Relaxed structures from a DFT study of W at the coincidence interface of Mo(110) with N-terminated wurtzite AlN(000-1)

They can include metastable forms and reference structures, such as a clean host or a free molecule. Learned potentials proposed many of the starting structures, and made any amorphous part.

A periodic cell (Al40Mo71N40W), relaxed in r2SCAN with the first 32 atoms held:
152
Lattice="-2.7286 7.7175 0 -10.9142 0 0 -1.0442 -0.6612 23.7837" pbc="T T T"
N -10.884 4.419 20.343
N -5.427 4.419 20.343
N -8.123 -0.19 20.369
N -2.667 -0.19 20.369
N -10.875 1.337 20.422
N -5.418 1.337 20.422
N -8.164 2.907 20.392
N -2.707 2.907 20.392
N -13.583 5.993 20.377
N -8.126 5.993 20.377
Al -9.059 1.349 21.027
Al -3.602 1.349 21.027
Al -11.819 2.879 21.017
Al -6.362 2.879 21.017
Al -9.093 4.477 21.002
Al -3.636 4.477 21.002
Al -11.752 5.965 21.004
Al -6.295 5.965 21.004
Al -11.789 -0.212 21.061
Al -6.333 -0.212 21.061
Mo -10.664 1.088 23.52
Mo -5.207 1.088 23.52
Mo -7.94 1.014 23.633
Mo -2.483 1.014 23.633
Mo -8.805 3.602 23.628
Mo -3.348 3.602 23.628
Mo -9.786 6.134 23.608
Mo -4.329 6.134 23.608
Mo -11.526 3.683 23.651
Mo -6.069 3.683 23.651
Mo -12.526 6.201 23.652
Mo -7.07 6.201 23.652
Mo -10.526 0.438 2.017
Mo -7.809 0.43 1.996
Mo -5.069 0.437 2.018
Mo -2.352 0.43 1.997
Mo -11.418 2.99 2.007
Mo -8.708 2.987 2.016
Mo -5.961 2.99 2.007
Mo -3.251 2.986 2.016
Mo -12.35 5.564 2.029
Mo -9.605 5.581 2.037
Mo -6.892 5.565 2.029
Mo -4.148 5.581 2.036
Mo -9.609 1.708 4.237
Mo -6.887 1.712 4.249
Mo -4.153 1.708 4.237
Mo -7.795 4.283 4.245
Mo -2.338 4.283 4.245
Mo -11.437 6.859 4.249
Mo -8.708 6.861 4.242
Mo -5.98 6.859 4.249
Mo -3.251 6.862 4.24
Mo -1.43 1.714 4.251
Mo -10.52 4.281 4.254
Mo -5.063 4.281 4.252
Mo -10.523 0.428 6.485
Mo -7.793 0.426 6.477
Mo -5.066 0.427 6.484
Mo -2.337 0.427 6.476
Mo -11.435 2.999 6.454
Mo -8.704 2.999 6.486
Mo -5.977 2.999 6.453
Mo -3.246 3.001 6.487
Mo -12.338 5.567 6.47
Mo -9.618 5.57 6.479
Mo -6.882 5.566 6.471
Mo -4.16 5.571 6.477
Mo -9.641 1.716 8.691
Mo -6.914 1.707 8.726
Mo -4.184 1.715 8.69
Mo -1.456 1.705 8.726
Mo -10.516 4.298 8.697
Mo -7.793 4.279 8.685
W -5.059 4.298 8.697
Mo -2.331 4.279 8.685
Mo -8.684 6.845 8.705
Mo -3.226 6.843 8.705
Mo -11.408 6.873 8.727
Mo -5.95 6.873 8.726
Mo -10.581 0.397 10.882
Mo -5.125 0.393 10.883
Mo -7.744 0.464 10.865
Mo -2.285 0.466 10.866
Mo -11.536 3.001 10.905
Mo -8.843 2.983 10.9
Mo -6.081 2.996 10.906
Mo -3.388 2.981 10.899
Mo -9.549 5.496 10.896
Mo -4.089 5.499 10.898
Mo -12.2 5.603 10.883
Mo -6.741 5.601 10.881
N -6.37 -0.176 12.822
N -0.913 -0.175 12.821
N -9.033 1.34 12.758
N -3.575 1.341 12.757
N -9.084 4.409 12.876
N -3.626 4.409 12.876
N -11.774 2.897 13.028
N -6.318 2.897 13.031
N -11.833 5.951 13.01
N -6.376 5.951 13.009
Al -8.172 -0.218 13.502
Al -2.714 -0.218 13.501
Al -10.869 1.358 13.49
Al -5.412 1.358 13.49
Al -8.111 2.889 13.531
Al -2.653 2.889 13.53
Al -10.878 4.43 13.528
Al -5.421 4.429 13.528
Al -13.631 5.97 13.485
Al -8.174 5.969 13.484
N -8.143 -0.181 15.386
N -2.686 -0.182 15.385
N -10.852 1.332 15.381
N -5.395 1.332 15.381
N -8.154 2.886 15.407
N -2.696 2.886 15.406
N -10.865 4.436 15.427
N -5.407 4.436 15.427
N -13.626 5.982 15.383
N -8.168 5.982 15.383
Al -6.337 -0.194 15.994
Al -0.88 -0.194 15.995
Al -9.066 1.347 16.015
Al -3.609 1.347 16.015
Al -11.787 2.882 15.988
Al -6.33 2.882 15.987
Al -9.069 4.439 16.008
Al -3.611 4.439 16.008
Al -11.804 5.981 15.975
Al -6.347 5.981 15.975
N -11.799 -0.19 17.88
N -6.341 -0.19 17.88
N -9.079 1.351 17.901
N -3.622 1.351 17.9
N -11.806 2.876 17.885
N -6.349 2.875 17.885
N -9.067 4.442 17.891
N -3.61 4.442 17.891
N -11.803 5.987 17.869
N -6.346 5.987 17.869
Al -8.144 -0.194 18.485
Al -2.687 -0.194 18.485
Al -10.882 1.341 18.509
Al -5.425 1.341 18.509
Al -8.157 2.898 18.496
Al -2.7 2.898 18.496
Al -10.886 4.432 18.462
Al -5.429 4.432 18.462
Al -13.602 5.989 18.487
Al -8.144 5.988 18.487

A periodic cell (Al40Mo71N40W), relaxed in r2SCAN with the first 32 atoms held:
152
Lattice="-2.7286 7.7175 0 -10.9142 0 0 -1.0442 -0.6612 23.7837" pbc="T T T"
N -10.884 4.419 20.343
N -5.427 4.419 20.343
N -8.123 -0.19 20.369
N -2.667 -0.19 20.369
N -10.875 1.337 20.422
N -5.418 1.337 20.422
N -8.164 2.907 20.392
N -2.707 2.907 20.392
N -13.583 5.993 20.377
N -8.126 5.993 20.377
Al -9.059 1.349 21.027
Al -3.602 1.349 21.027
Al -11.819 2.879 21.017
Al -6.362 2.879 21.017
Al -9.093 4.477 21.002
Al -3.636 4.477 21.002
Al -11.752 5.965 21.004
Al -6.295 5.965 21.004
Al -11.789 -0.212 21.061
Al -6.333 -0.212 21.061
Mo -10.664 1.088 23.52
Mo -5.207 1.088 23.52
Mo -7.94 1.014 23.633
Mo -2.483 1.014 23.633
Mo -8.805 3.602 23.628
Mo -3.348 3.602 23.628
Mo -9.786 6.134 23.608
Mo -4.329 6.134 23.608
Mo -11.526 3.683 23.651
Mo -6.069 3.683 23.651
Mo -12.526 6.201 23.652
Mo -7.07 6.201 23.652
Mo -10.527 0.437 2.018
Mo -7.81 0.43 1.997
Mo -5.07 0.437 2.018
Mo -2.353 0.43 1.996
Mo -11.419 2.991 2.007
Mo -8.709 2.986 2.016
Mo -5.962 2.99 2.007
Mo -3.252 2.986 2.016
Mo -12.35 5.565 2.029
Mo -9.606 5.581 2.037
Mo -6.893 5.564 2.028
Mo -4.149 5.581 2.037
Mo -9.611 1.708 4.237
Mo -4.153 1.708 4.237
Mo -1.43 1.714 4.249
Mo -7.796 4.283 4.244
Mo -2.339 4.284 4.245
Mo -11.438 6.859 4.249
Mo -8.709 6.862 4.241
Mo -5.981 6.859 4.247
Mo -3.253 6.862 4.242
Mo -6.888 1.713 4.251
Mo -10.521 4.281 4.254
Mo -5.064 4.281 4.254
Mo -10.524 0.429 6.484
Mo -7.795 0.426 6.476
Mo -5.067 0.427 6.485
Mo -2.338 0.426 6.476
Mo -11.437 2.999 6.454
Mo -8.704 3 6.487
Mo -5.979 2.998 6.453
Mo -3.247 3.001 6.486
Mo -12.341 5.567 6.471
Mo -9.621 5.57 6.478
Mo -6.884 5.567 6.469
Mo -4.162 5.571 6.48
Mo -9.642 1.717 8.69
Mo -6.917 1.707 8.725
Mo -4.185 1.717 8.69
Mo -1.46 1.705 8.726
Mo -10.518 4.298 8.697
Mo -7.792 4.28 8.685
Mo -5.061 4.298 8.697
Mo -2.334 4.279 8.686
Mo -8.686 6.845 8.704
Mo -3.226 6.845 8.705
Mo -11.41 6.873 8.726
W -5.953 6.872 8.725
Mo -10.583 0.396 10.883
Mo -5.129 0.391 10.88
Mo -7.745 0.465 10.866
Mo -2.288 0.466 10.867
Mo -11.537 3.001 10.905
Mo -8.843 2.98 10.899
Mo -6.08 3 10.906
Mo -3.385 2.983 10.9
Mo -9.551 5.494 10.894
Mo -4.097 5.496 10.897
Mo -12.202 5.605 10.882
Mo -6.754 5.596 10.886
N -6.368 -0.17 12.824
N -0.911 -0.171 12.823
N -9.032 1.345 12.758
N -3.574 1.345 12.76
N -9.083 4.413 12.877
N -3.626 4.414 12.875
N -11.774 2.901 13.028
N -6.316 2.901 13.029
N -11.832 5.955 13.011
N -6.375 5.956 13.012
Al -8.171 -0.214 13.503
Al -2.714 -0.213 13.504
Al -10.868 1.362 13.49
Al -5.41 1.363 13.49
Al -8.11 2.894 13.53
Al -2.653 2.894 13.53
Al -10.878 4.433 13.528
Al -5.421 4.434 13.528
Al -13.63 5.973 13.485
Al -8.174 5.974 13.486
N -8.142 -0.179 15.386
N -2.685 -0.179 15.387
N -10.852 1.335 15.381
N -5.394 1.335 15.381
N -8.153 2.889 15.406
N -2.695 2.889 15.406
N -10.864 4.438 15.427
N -5.407 4.438 15.427
N -13.625 5.985 15.383
N -8.168 5.985 15.384
Al -6.337 -0.191 15.995
Al -0.88 -0.191 15.995
Al -9.066 1.349 16.015
Al -3.608 1.35 16.015
Al -11.786 2.885 15.988
Al -6.329 2.885 15.988
Al -9.068 4.442 16.008
Al -3.611 4.442 16.008
Al -11.804 5.984 15.975
Al -6.347 5.984 15.976
N -11.798 -0.188 17.881
N -6.341 -0.188 17.881
N -9.079 1.352 17.901
N -3.621 1.352 17.901
N -11.806 2.877 17.885
N -6.349 2.877 17.885
N -9.067 4.443 17.891
N -3.609 4.443 17.892
N -11.802 5.989 17.869
N -6.345 5.989 17.869
Al -8.144 -0.193 18.485
Al -2.687 -0.193 18.485
Al -10.882 1.343 18.509
Al -5.425 1.343 18.509
Al -8.156 2.899 18.497
Al -2.699 2.899 18.497
Al -10.886 4.434 18.462
Al -5.429 4.434 18.462
Al -13.601 5.99 18.487
Al -8.144 5.99 18.487

A periodic cell (Al40Mo71N40W), relaxed in r2SCAN with the first 32 atoms held:
152
Lattice="-2.7286 7.7175 0 -10.9142 0 0 -1.0442 -0.6612 23.7837" pbc="T T T"
N -10.884 4.419 20.343
N -5.427 4.419 20.343
N -8.123 -0.19 20.369
N -2.667 -0.19 20.369
N -10.875 1.337 20.422
N -5.418 1.337 20.422
N -8.164 2.907 20.392
N -2.707 2.907 20.392
N -13.583 5.993 20.377
N -8.126 5.993 20.377
Al -9.059 1.349 21.027
Al -3.602 1.349 21.027
Al -11.819 2.879 21.017
Al -6.362 2.879 21.017
Al -9.093 4.477 21.002
Al -3.636 4.477 21.002
Al -11.752 5.965 21.004
Al -6.295 5.965 21.004
Al -11.789 -0.212 21.061
Al -6.333 -0.212 21.061
Mo -10.664 1.088 23.52
Mo -5.207 1.088 23.52
Mo -7.94 1.014 23.633
Mo -2.483 1.014 23.633
Mo -8.805 3.602 23.628
Mo -3.348 3.602 23.628
Mo -9.786 6.134 23.608
Mo -4.329 6.134 23.608
Mo -11.526 3.683 23.651
Mo -6.069 3.683 23.651
Mo -12.526 6.201 23.652
Mo -7.07 6.201 23.652
Mo -10.527 0.438 2.018
Mo -7.809 0.43 1.996
Mo -5.07 0.438 2.018
Mo -2.352 0.431 1.996
Mo -11.419 2.991 2.007
Mo -8.708 2.987 2.016
Mo -5.961 2.991 2.007
Mo -3.251 2.987 2.016
Mo -12.35 5.565 2.029
Mo -9.606 5.581 2.037
Mo -6.893 5.566 2.029
Mo -4.149 5.581 2.036
Mo -9.61 1.71 4.235
Mo -4.153 1.709 4.237
Mo -7.796 4.285 4.245
Mo -2.339 4.285 4.245
Mo -11.438 6.86 4.249
Mo -8.709 6.863 4.241
Mo -5.98 6.86 4.249
Mo -3.252 6.863 4.24
Mo -6.887 1.714 4.251
Mo -1.43 1.714 4.25
Mo -10.521 4.282 4.254
Mo -5.064 4.281 4.252
Mo -10.524 0.43 6.484
Mo -7.793 0.428 6.476
Mo -5.067 0.429 6.485
Mo -2.337 0.427 6.477
Mo -11.435 3.001 6.453
Mo -8.703 3.001 6.487
Mo -5.978 3.001 6.454
Mo -3.247 3 6.486
Mo -12.341 5.569 6.472
Mo -9.619 5.572 6.48
Mo -6.884 5.568 6.469
Mo -4.161 5.572 6.479
Mo -9.641 1.717 8.691
Mo -6.915 1.708 8.725
Mo -4.185 1.719 8.691
Mo -1.457 1.708 8.724
Mo -10.516 4.299 8.698
Mo -7.792 4.281 8.684
Mo -5.06 4.301 8.697
Mo -2.334 4.279 8.686
Mo -8.684 6.846 8.703
W -3.228 6.846 8.706
Mo -11.409 6.874 8.728
Mo -5.955 6.874 8.726
Mo -10.583 0.4 10.887
Mo -5.126 0.396 10.881
Mo -7.742 0.467 10.867
Mo -2.286 0.465 10.867
Mo -11.537 3.002 10.906
Mo -8.839 2.982 10.899
Mo -6.081 3.002 10.904
Mo -3.383 2.982 10.898
Mo -9.549 5.497 10.896
Mo -4.097 5.498 10.894
Mo -12.202 5.605 10.882
Mo -6.749 5.604 10.882
N -6.368 -0.172 12.823
N -0.91 -0.17 12.824
N -9.03 1.345 12.759
N -3.572 1.343 12.755
N -9.082 4.412 12.877
N -3.625 4.412 12.877
N -11.772 2.901 13.029
N -6.315 2.9 13.028
N -11.831 5.955 13.009
N -6.374 5.954 13.01
Al -8.17 -0.214 13.503
Al -2.712 -0.215 13.503
Al -10.866 1.363 13.492
Al -5.41 1.361 13.489
Al -8.109 2.893 13.531
Al -2.651 2.893 13.53
Al -10.877 4.434 13.528
Al -5.419 4.432 13.528
Al -13.629 5.972 13.484
Al -8.172 5.972 13.485
N -8.142 -0.179 15.386
N -2.685 -0.179 15.386
N -10.851 1.335 15.382
N -5.393 1.335 15.38
N -8.152 2.889 15.407
N -2.695 2.888 15.406
N -10.864 4.438 15.427
N -5.406 4.438 15.427
N -13.624 5.984 15.383
N -8.167 5.984 15.383
Al -6.336 -0.192 15.995
Al -0.879 -0.192 15.995
Al -9.065 1.349 16.015
Al -3.608 1.349 16.015
Al -11.786 2.885 15.988
Al -6.328 2.884 15.988
Al -9.067 4.441 16.008
Al -3.61 4.441 16.007
Al -11.803 5.984 15.976
Al -6.346 5.983 15.976
N -11.798 -0.188 17.881
N -6.341 -0.188 17.88
N -9.078 1.352 17.901
N -3.621 1.352 17.901
N -11.806 2.877 17.885
N -6.348 2.877 17.885
N -9.066 4.443 17.891
N -3.609 4.443 17.891
N -11.802 5.988 17.869
N -6.345 5.988 17.869
Al -8.143 -0.193 18.486
Al -2.686 -0.193 18.486
Al -10.882 1.343 18.509
Al -5.425 1.342 18.509
Al -8.156 2.899 18.497
Al -2.699 2.899 18.497
Al -10.886 4.434 18.462
Al -5.428 4.433 18.462
Al -13.601 5.99 18.487
Al -8.144 5.99 18.487

A periodic cell (Al40Mo71N40W), relaxed in r2SCAN with the first 32 atoms held:
152
Lattice="-2.7286 7.7175 0 -10.9142 0 0 -1.0442 -0.6612 23.7837" pbc="T T T"
N -10.884 4.419 20.343
N -5.427 4.419 20.343
N -8.123 -0.19 20.369
N -2.667 -0.19 20.369
N -10.875 1.337 20.422
N -5.418 1.337 20.422
N -8.164 2.907 20.392
N -2.707 2.907 20.392
N -13.583 5.993 20.377
N -8.126 5.993 20.377
Al -9.059 1.349 21.027
Al -3.602 1.349 21.027
Al -11.819 2.879 21.017
Al -6.362 2.879 21.017
Al -9.093 4.477 21.002
Al -3.636 4.477 21.002
Al -11.752 5.965 21.004
Al -6.295 5.965 21.004
Al -11.789 -0.212 21.061
Al -6.333 -0.212 21.061
Mo -10.664 1.088 23.52
Mo -5.207 1.088 23.52
Mo -7.94 1.014 23.633
Mo -2.483 1.014 23.633
Mo -8.805 3.602 23.628
Mo -3.348 3.602 23.628
Mo -9.786 6.134 23.608
Mo -4.329 6.134 23.608
Mo -11.526 3.683 23.651
Mo -6.069 3.683 23.651
Mo -12.526 6.201 23.652
Mo -7.07 6.201 23.652
Mo -10.526 0.439 2.018
Mo -7.809 0.431 1.996
Mo -5.069 0.439 2.018
Mo -2.352 0.431 1.996
Mo -11.418 2.992 2.007
Mo -8.707 2.987 2.015
Mo -5.961 2.992 2.007
Mo -3.25 2.988 2.015
Mo -12.349 5.566 2.029
Mo -9.605 5.582 2.037
Mo -6.892 5.566 2.028
Mo -4.147 5.582 2.037
Mo -9.609 1.71 4.237
Mo -4.152 1.71 4.236
Mo -1.429 1.716 4.249
Mo -7.795 4.286 4.245
Mo -2.337 4.286 4.245
Mo -11.436 6.862 4.249
Mo -8.708 6.864 4.241
Mo -5.979 6.861 4.247
Mo -3.251 6.864 4.241
Mo -6.886 1.715 4.25
Mo -10.519 4.284 4.252
Mo -5.062 4.283 4.254
Mo -10.522 0.431 6.485
Mo -7.792 0.43 6.477
Mo -5.066 0.43 6.484
Mo -2.336 0.429 6.475
Mo -11.434 3.002 6.453
Mo -8.7 3.004 6.486
Mo -5.976 3.002 6.454
Mo -3.245 3.003 6.487
Mo -12.338 5.571 6.469
Mo -9.617 5.573 6.48
Mo -6.881 5.57 6.47
Mo -4.16 5.573 6.479
Mo -9.637 1.721 8.69
Mo -6.912 1.71 8.725
Mo -4.183 1.72 8.69
W -1.455 1.71 8.719
Mo -10.516 4.301 8.698
Mo -7.789 4.283 8.685
Mo -5.059 4.303 8.697
Mo -2.333 4.284 8.686
Mo -8.682 6.848 8.704
Mo -3.225 6.848 8.702
Mo -11.406 6.876 8.726
Mo -5.949 6.878 8.728
Mo -10.581 0.404 10.878
Mo -5.123 0.399 10.883
Mo -7.742 0.469 10.865
Mo -2.288 0.466 10.87
Mo -11.53 3.007 10.908
Mo -8.837 2.987 10.899
Mo -6.078 3.003 10.905
Mo -3.377 2.989 10.895
Mo -9.546 5.501 10.896
Mo -4.089 5.501 10.897
Mo -12.201 5.61 10.883
Mo -6.745 5.605 10.881
N -6.37 -0.173 12.821
N -0.914 -0.174 12.822
N -9.033 1.343 12.758
N -3.577 1.342 12.759
N -9.084 4.412 12.876
N -3.627 4.411 12.876
N -11.775 2.9 13.031
N -6.317 2.9 13.028
N -11.834 5.954 13.011
N -6.376 5.953 13.01
Al -8.172 -0.215 13.502
Al -2.715 -0.216 13.504
Al -10.87 1.36 13.49
Al -5.412 1.361 13.49
Al -8.111 2.892 13.53
Al -2.655 2.891 13.53
Al -10.879 4.433 13.529
Al -5.421 4.432 13.528
Al -13.631 5.971 13.485
Al -8.174 5.971 13.485
N -8.143 -0.18 15.386
N -2.686 -0.18 15.387
N -10.852 1.333 15.381
N -5.396 1.334 15.381
N -8.154 2.888 15.406
N -2.697 2.888 15.406
N -10.865 4.437 15.427
N -5.408 4.437 15.427
N -13.626 5.983 15.384
N -8.169 5.984 15.383
Al -6.338 -0.193 15.995
Al -0.88 -0.193 15.995
Al -9.066 1.348 16.015
Al -3.609 1.348 16.015
Al -11.787 2.883 15.987
Al -6.33 2.884 15.988
Al -9.069 4.441 16.008
Al -3.612 4.44 16.008
Al -11.805 5.983 15.975
Al -6.348 5.982 15.976
N -11.799 -0.189 17.881
N -6.342 -0.189 17.88
N -9.079 1.351 17.901
N -3.622 1.351 17.901
N -11.807 2.876 17.885
N -6.35 2.876 17.885
N -9.067 4.442 17.891
N -3.61 4.442 17.891
N -11.803 5.988 17.869
N -6.346 5.988 17.869
Al -8.144 -0.194 18.485
Al -2.687 -0.194 18.486
Al -10.883 1.342 18.509
Al -5.426 1.342 18.509
Al -8.157 2.899 18.497
Al -2.7 2.899 18.497
Al -10.887 4.433 18.462
Al -5.429 4.433 18.462
Al -13.602 5.989 18.487
Al -8.145 5.989 18.487

A periodic cell (Al40Mo71N40W), relaxed in r2SCAN with the first 32 atoms held:
152
Lattice="-2.7286 7.7175 0 -10.9142 0 0 -1.0442 -0.6612 23.7837" pbc="T T T"
N -10.884 4.419 20.343
N -5.427 4.419 20.343
N -8.123 -0.19 20.369
N -2.667 -0.19 20.369
N -10.875 1.337 20.422
N -5.418 1.337 20.422
N -8.164 2.907 20.392
N -2.707 2.907 20.392
N -13.583 5.993 20.377
N -8.126 5.993 20.377
Al -9.059 1.349 21.027
Al -3.602 1.349 21.027
Al -11.819 2.879 21.017
Al -6.362 2.879 21.017
Al -9.093 4.477 21.002
Al -3.636 4.477 21.002
Al -11.752 5.965 21.004
Al -6.295 5.965 21.004
Al -11.789 -0.212 21.061
Al -6.333 -0.212 21.061
Mo -10.664 1.088 23.52
Mo -5.207 1.088 23.52
Mo -7.94 1.014 23.633
Mo -2.483 1.014 23.633
Mo -8.805 3.602 23.628
Mo -3.348 3.602 23.628
Mo -9.786 6.134 23.608
Mo -4.329 6.134 23.608
Mo -11.526 3.683 23.651
Mo -6.069 3.683 23.651
Mo -12.526 6.201 23.652
Mo -7.07 6.201 23.652
Mo -10.527 0.438 2.018
Mo -7.81 0.431 1.996
Mo -5.07 0.438 2.018
Mo -2.352 0.431 1.997
Mo -11.419 2.991 2.007
Mo -8.708 2.987 2.016
Mo -5.962 2.992 2.007
Mo -3.251 2.987 2.015
Mo -12.35 5.566 2.029
Mo -9.606 5.581 2.037
Mo -6.893 5.566 2.029
Mo -4.149 5.582 2.037
Mo -9.611 1.71 4.237
Mo -4.154 1.709 4.236
Mo -7.796 4.285 4.245
Mo -2.339 4.285 4.243
Mo -11.437 6.862 4.248
Mo -8.71 6.864 4.241
Mo -5.98 6.861 4.249
Mo -3.252 6.864 4.242
Mo -6.888 1.715 4.25
Mo -1.431 1.715 4.25
Mo -10.521 4.283 4.254
Mo -5.064 4.283 4.254
Mo -10.524 0.432 6.484
Mo -7.795 0.429 6.476
Mo -5.068 0.43 6.485
Mo -2.338 0.428 6.476
Mo -11.437 3.002 6.455
Mo -8.704 3.002 6.487
Mo -5.981 3.001 6.453
Mo -3.247 3.002 6.485
Mo -12.341 5.57 6.468
Mo -9.618 5.573 6.479
Mo -6.884 5.57 6.47
Mo -4.161 5.572 6.481
Mo -9.641 1.719 8.69
Mo -6.916 1.708 8.725
Mo -4.185 1.72 8.691
Mo -1.459 1.708 8.725
Mo -10.517 4.301 8.697
Mo -7.792 4.283 8.686
Mo -5.064 4.301 8.695
W -2.335 4.282 8.689
Mo -8.684 6.848 8.705
Mo -3.227 6.849 8.704
Mo -11.41 6.875 8.727
Mo -5.953 6.877 8.726
Mo -10.584 0.402 10.883
Mo -5.126 0.397 10.881
Mo -7.744 0.468 10.864
Mo -2.287 0.466 10.867
Mo -11.538 3.002 10.905
Mo -8.842 2.986 10.899
Mo -6.082 3.003 10.905
Mo -3.387 2.984 10.898
Mo -9.547 5.501 10.898
Mo -4.09 5.5 10.894
Mo -12.199 5.611 10.882
Mo -6.744 5.606 10.883
N -6.37 -0.174 12.821
N -0.913 -0.174 12.821
N -9.033 1.342 12.759
N -3.575 1.341 12.759
N -9.084 4.411 12.876
N -3.627 4.411 12.875
N -11.774 2.899 13.027
N -6.317 2.899 13.028
N -11.833 5.953 13.013
N -6.377 5.953 13.011
Al -8.172 -0.216 13.502
Al -2.715 -0.216 13.503
Al -10.869 1.36 13.49
Al -5.412 1.36 13.49
Al -8.111 2.891 13.53
Al -2.654 2.891 13.53
Al -10.879 4.432 13.528
Al -5.421 4.431 13.528
Al -13.631 5.97 13.485
Al -8.174 5.971 13.485
N -8.143 -0.18 15.386
N -2.686 -0.18 15.386
N -10.853 1.333 15.381
N -5.395 1.333 15.381
N -8.153 2.887 15.406
N -2.696 2.887 15.406
N -10.865 4.436 15.427
N -5.408 4.437 15.427
N -13.626 5.983 15.384
N -8.169 5.983 15.384
Al -6.338 -0.193 15.995
Al -0.881 -0.193 15.995
Al -9.066 1.348 16.015
Al -3.609 1.348 16.015
Al -11.787 2.883 15.988
Al -6.33 2.883 15.987
Al -9.069 4.44 16.008
Al -3.612 4.44 16.008
Al -11.805 5.982 15.975
Al -6.347 5.982 15.976
N -11.799 -0.189 17.881
N -6.341 -0.189 17.881
N -9.079 1.351 17.9
N -3.622 1.351 17.9
N -11.807 2.876 17.885
N -6.349 2.876 17.885
N -9.067 4.442 17.891
N -3.61 4.442 17.891
N -11.803 5.988 17.869
N -6.346 5.988 17.869
Al -8.144 -0.194 18.485
Al -2.687 -0.194 18.486
Al -10.882 1.342 18.509
Al -5.425 1.342 18.509
Al -8.157 2.899 18.497
Al -2.7 2.899 18.497
Al -10.886 4.433 18.462
Al -5.429 4.433 18.462
Al -13.602 5.989 18.487
Al -8.145 5.989 18.487

A periodic cell (Al40Mo71N40W), relaxed in r2SCAN with the first 32 atoms held:
152
Lattice="-2.7286 7.7175 0 -10.9142 0 0 -1.0442 -0.6612 23.7837" pbc="T T T"
N -10.884 4.419 20.343
N -5.427 4.419 20.343
N -8.123 -0.19 20.369
N -2.667 -0.19 20.369
N -10.875 1.337 20.422
N -5.418 1.337 20.422
N -8.164 2.907 20.392
N -2.707 2.907 20.392
N -13.583 5.993 20.377
N -8.126 5.993 20.377
Al -9.059 1.349 21.027
Al -3.602 1.349 21.027
Al -11.819 2.879 21.017
Al -6.362 2.879 21.017
Al -9.093 4.477 21.002
Al -3.636 4.477 21.002
Al -11.752 5.965 21.004
Al -6.295 5.965 21.004
Al -11.789 -0.212 21.061
Al -6.333 -0.212 21.061
Mo -10.664 1.088 23.52
Mo -5.207 1.088 23.52
Mo -7.94 1.014 23.633
Mo -2.483 1.014 23.633
Mo -8.805 3.602 23.628
Mo -3.348 3.602 23.628
Mo -9.786 6.134 23.608
Mo -4.329 6.134 23.608
Mo -11.526 3.683 23.651
Mo -6.069 3.683 23.651
Mo -12.526 6.201 23.652
Mo -7.07 6.201 23.652
Mo -10.526 0.438 2.018
Mo -7.809 0.431 1.996
Mo -5.069 0.438 2.018
Mo -2.352 0.431 1.996
Mo -11.418 2.991 2.007
Mo -8.707 2.987 2.016
Mo -5.961 2.991 2.007
Mo -3.25 2.987 2.015
Mo -12.349 5.565 2.028
Mo -9.605 5.581 2.037
Mo -6.892 5.565 2.029
Mo -4.148 5.581 2.037
Mo -9.609 1.709 4.237
Mo -4.152 1.709 4.235
Mo -7.794 4.284 4.245
Mo -2.337 4.285 4.243
Mo -11.436 6.86 4.249
Mo -8.709 6.862 4.24
Mo -5.979 6.86 4.249
Mo -3.251 6.863 4.242
Mo -6.886 1.714 4.25
Mo -1.429 1.714 4.25
Mo -10.519 4.282 4.254
Mo -5.062 4.282 4.254
Mo -10.522 0.429 6.485
Mo -7.794 0.427 6.476
Mo -5.066 0.428 6.483
Mo -2.336 0.428 6.478
Mo -11.432 3.001 6.453
Mo -8.701 3.001 6.487
Mo -5.976 3 6.455
Mo -3.244 3.001 6.485
Mo -12.339 5.568 6.47
Mo -9.617 5.572 6.479
Mo -6.882 5.567 6.47
Mo -4.159 5.572 6.479
Mo -9.639 1.718 8.69
Mo -6.913 1.707 8.726
W -4.182 1.717 8.693
Mo -1.453 1.707 8.724
Mo -10.515 4.3 8.697
Mo -7.791 4.282 8.685
Mo -5.057 4.3 8.698
Mo -2.332 4.281 8.685
Mo -8.681 6.847 8.705
Mo -3.224 6.846 8.704
Mo -11.407 6.875 8.727
Mo -5.949 6.873 8.725
Mo -10.579 0.398 10.882
Mo -5.121 0.392 10.883
Mo -7.744 0.467 10.867
Mo -2.286 0.467 10.867
Mo -11.534 3.002 10.906
Mo -8.839 2.984 10.898
Mo -6.079 3.002 10.905
Mo -3.374 2.982 10.899
Mo -9.548 5.498 10.895
Mo -4.09 5.499 10.895
Mo -12.2 5.607 10.882
Mo -6.743 5.603 10.884
N -6.371 -0.171 12.824
N -0.915 -0.171 12.818
N -9.034 1.344 12.759
N -3.575 1.345 12.759
N -9.084 4.413 12.877
N -3.628 4.414 12.877
N -11.776 2.902 13.028
N -6.318 2.901 13.027
N -11.835 5.955 13.011
N -6.378 5.955 13.012
Al -8.173 -0.214 13.503
Al -2.716 -0.214 13.503
Al -10.87 1.362 13.489
Al -5.413 1.362 13.49
Al -8.112 2.893 13.53
Al -2.655 2.894 13.532
Al -10.879 4.434 13.528
Al -5.422 4.434 13.528
Al -13.632 5.973 13.485
Al -8.175 5.973 13.485
N -8.144 -0.179 15.387
N -2.687 -0.179 15.386
N -10.853 1.335 15.38
N -5.396 1.335 15.381
N -8.154 2.889 15.406
N -2.697 2.889 15.408
N -10.865 4.438 15.427
N -5.409 4.438 15.427
N -13.627 5.985 15.383
N -8.169 5.985 15.384
Al -6.338 -0.191 15.995
Al -0.881 -0.191 15.995
Al -9.067 1.349 16.015
Al -3.61 1.349 16.015
Al -11.787 2.885 15.988
Al -6.331 2.885 15.988
Al -9.069 4.442 16.008
Al -3.612 4.442 16.008
Al -11.805 5.984 15.976
Al -6.348 5.984 15.975
N -11.799 -0.188 17.881
N -6.342 -0.188 17.88
N -9.08 1.352 17.901
N -3.622 1.352 17.901
N -11.807 2.877 17.885
N -6.35 2.877 17.885
N -9.067 4.443 17.891
N -3.61 4.443 17.891
N -11.803 5.989 17.869
N -6.346 5.989 17.869
Al -8.144 -0.193 18.485
Al -2.687 -0.193 18.486
Al -10.883 1.343 18.509
Al -5.426 1.343 18.509
Al -8.157 2.899 18.497
Al -2.7 2.899 18.497
Al -10.887 4.434 18.462
Al -5.43 4.434 18.462
Al -13.602 5.99 18.487
Al -8.145 5.99 18.487
